Relaxed structures from a DFT study of these cases:
- HfCl4 adsorbed on a full inhibitor layer of pyridine (bound by pyridine → C5H4N* + H*; 3.8 per nm²) on bare C54-TiSi2(001)
- HfCl4 adsorbed on a full inhibitor layer of pyridine (bound by pyridine → C5H4N* + H*; 3.8 per nm²), less one molecule per cell, on bare C54-TiSi2(001)
- the reaction HfCl4 → HfCl3* + Cl* at a full inhibitor layer of pyridine (bound by pyridine → C5H4N* + H*; 3.8 per nm²), less one molecule per cell, on bare C54-TiSi2(001)
- the reaction [C5H4N]* + HfCl4 → Cl* + [C5H4N]HfCl3* at a full inhibitor layer of pyridine (bound by pyridine → C5H4N* + H*; 3.8 per nm²), less one molecule per cell, on bare C54-TiSi2(001)

They can include metastable forms and reference structures, such as a clean host or a free molecule. Learned potentials proposed many of the starting structures, and made any amorphous part.

A slab (C25Cl4H25HfN5Si64Ti32), relaxed in r2SCAN+rVV10 with the first 48 atoms held:
156
Lattice="12.5473 0 0 -1.763 12.492 0 0 0 25" pbc="T T F"
Si 4.962 0.254 6
Ti 2.242 0.781 6
Si 12.07 1.307 6
Si 9.447 1.816 6
Ti 6.727 2.342 6
Si 4.008 2.869 6
Si 1.384 3.377 6
Ti 11.212 3.904 6
Si 8.493 4.43 6
Si 5.869 4.939 6
Ti 3.15 5.465 6
Si 0.43 5.992 6
Si 10.354 6.5 6
Ti 7.634 7.027 6
Si 4.915 7.553 6
Si 2.292 8.062 6
Ti -0.428 8.588 6
Si 9.4 9.115 6
Si 6.776 9.623 6
Ti 4.057 10.15 6
Si 1.338 10.676 6
Si -1.286 11.184 6
Ti 8.542 11.711 6
Si 5.822 12.238 6
Ti 0 0 8.127
Si 9.828 0.527 8.127
Si 7.204 1.035 8.127
Ti 4.485 1.562 8.127
Si 1.765 2.088 8.127
Si 11.689 2.596 8.127
Ti 8.97 3.123 8.127
Si 6.25 3.65 8.127
Si 3.627 4.158 8.127
Ti 0.907 4.684 8.127
Si 10.735 5.211 8.127
Si 8.112 5.719 8.127
Ti 5.392 6.246 8.127
Si 2.673 6.773 8.127
Si 0.049 7.281 8.127
Ti 9.877 7.808 8.127
Si 7.158 8.334 8.127
Si 4.534 8.842 8.127
Ti 1.815 9.369 8.127
Si -0.905 9.896 8.127
Si 9.019 10.404 8.127
Ti 6.299 10.931 8.127
Si 3.58 11.457 8.127
Si 0.956 11.965 8.127
Si 3.546 0.514 10.222
Si 5.405 2.592 10.241
Si 4.492 5.218 10.248
Si 9.088 6.692 10.211
Si 6.173 7.346 10.218
Si 5.359 9.933 10.243
Ti 6.26 0.048 10.298
Si 0.906 1.009 10.256
Si 8.046 2.079 10.258
Ti 2.686 3.153 10.319
Si -0.004 3.604 10.254
Si 9.892 4.133 10.279
Ti 7.192 4.692 10.339
Si 1.833 5.781 10.313
Ti -0.856 6.184 10.274
Si 0.876 8.308 10.305
Si 10.781 8.829 10.317
Ti 8.102 9.318 10.265
Si 2.72 10.475 10.264
Ti 0.033 10.91 10.312
Si 9.878 11.413 10.252
Si 7.221 11.917 10.28
Ti 10.75 1.542 10.378
Ti 3.578 7.854 10.352
Si 7.709 7.258 12.018
Si 3.286 1.711 12.217
Si 11.392 0.096 12.319
Ti 4.92 3.856 12.319
Si -0.32 4.749 12.335
Si 4.037 6.332 12.332
Si 11.374 7.553 12.272
Si 4.908 11.18 12.295
Ti 8.594 0.694 12.431
Ti 0.547 2.3 12.435
Si 7.774 3.175 12.393
Ti 9.44 5.449 12.434
Ti 5.707 8.664 12.433
Si 7.734 10.591 12.369
Si -0.311 12.331 12.415
Si 2.234 4.53 12.539
Si 3.095 9.32 12.457
Si 0.489 9.561 12.461
Ti 10.412 10.137 12.481
Ti 2.213 11.733 12.503
Si 5.906 1.477 12.574
Si 10.38 2.999 12.587
Ti 1.393 7.025 12.703
Si 6.883 5.233 13.026
H 5.074 7.088 13.293
H 6.951 9.756 13.515
H 5.754 11.94 13.455
H -0.61 10.042 13.588
H 0.642 11.827 13.639
C 10.097 7.485 13.699
N 9.824 8.786 13.954
C 2.409 3.675 14.241
C 3.531 8.753 14.195
C 10.291 2.264 14.344
C 5.659 0.874 14.367
N 9.491 1.149 14.375
N 1.498 2.653 14.36
N 2.794 7.639 14.49
N 2.997 12.342 14.455
H 10.176 5.486 14.653
C 9.744 6.488 14.685
Cl 0.175 6.243 14.845
H 4.96 10.208 14.872
H 4.084 4.683 15.125
C 4.448 9.281 15.106
C 3.352 3.889 15.245
C 9.415 9.044 15.302
H 6.954 2.21 15.426
C 9.345 0.48 15.533
H 0.766 1.091 15.502
C 6.25 1.389 15.52
C 1.497 1.892 15.468
C 10.877 2.743 15.512
H 11.484 3.641 15.479
H 9.331 10.097 15.55
H 6.965 12.08 15.493
C 8.672 6.782 15.621
C 2.968 7.069 15.689
H 1.957 11.026 15.668
C 2.687 11.828 15.66
H 2.338 6.22 15.913
C 8.479 8.109 15.897
H 8.083 5.992 16.067
C 4.646 8.652 16.331
C 3.34 3.102 16.391
Cl 0.151 9.208 16.365
C 2.386 2.096 16.508
Hf 10.886 7.643 16.523
C 3.889 7.527 16.622
H 7.753 8.438 16.629
C 9.932 0.898 16.714
C 10.692 2.066 16.711
C 5.945 0.844 16.758
C 3.266 12.287 16.828
H 5.35 9.05 17.052
H 4.066 3.266 17.179
H 2.34 1.458 17.381
H 9.786 0.32 17.617
H 11.136 2.446 17.623
H 3.98 7.012 17.57
H 6.41 1.232 17.658
Cl 11.035 5.524 17.659
H 2.99 11.832 17.771
Cl 10.09 8.692 18.511
